Relaxed point defects in PtSnGe (P21/c)

Each is one defect in a periodic cell, named by the atoms that it adds and removes. Nearby atoms may have rearranged, and its site needn't be the most stable one. Unless it was free, the lattice is the bulk crystal's, which may come from another functional.

One interstitial H atom (Ge12HPt12Sn12), relaxed in r2SCAN with the lattice free:
37
Lattice="-6.5838 -6.3673 -0.0222 2.8484 -6.3458 -5.9469 3.7354 -6.3862 6.0301" pbc="T T T"
Ge 1.334 -7.173 -4.879
Pt -2.925 -12.63 -4.754
Pt 0.573 -9.431 -4.163
Ge -3.705 -10.385 -4.023
Sn -0.549 -11.896 -3.763
Sn -3.214 -7.136 -2.219
Sn 3.366 -7.135 -2.164
Ge -0.093 -15.058 -1.879
Ge -0.087 -8.669 -1.897
Pt -4.343 -9.584 -1.769
Pt 2.242 -9.571 -1.744
Pt -0.837 -12.776 -1.165
Ge 1.435 -11.839 -1.215
Pt -0.843 -6.415 -1.159
Ge 1.51 -5.482 -0.991
Sn -1.958 -10.321 -0.757
Sn -1.958 -3.953 -0.778
Sn 4.611 -10.33 -0.717
H 2.315 -12.456 0.441
Sn -4.636 -8.725 0.794
Sn 1.937 -8.722 0.821
Sn 1.904 -15.186 0.862
Ge -1.483 -13.544 1.104
Ge -1.497 -7.199 1.093
Pt 0.87 -12.665 1.241
Pt 0.828 -6.271 1.242
Pt -2.255 -9.462 1.807
Pt 4.319 -9.43 1.842
Ge 0.06 -4.001 1.937
Ge 0.073 -10.38 1.966
Sn -3.377 -11.912 2.245
Sn 3.301 -11.862 2.398
Sn 0.516 -7.192 3.777
Ge 3.653 -8.684 4.116
Pt -0.611 -9.633 4.233
Pt 2.87 -6.435 4.833
Ge -1.38 -11.9 4.949
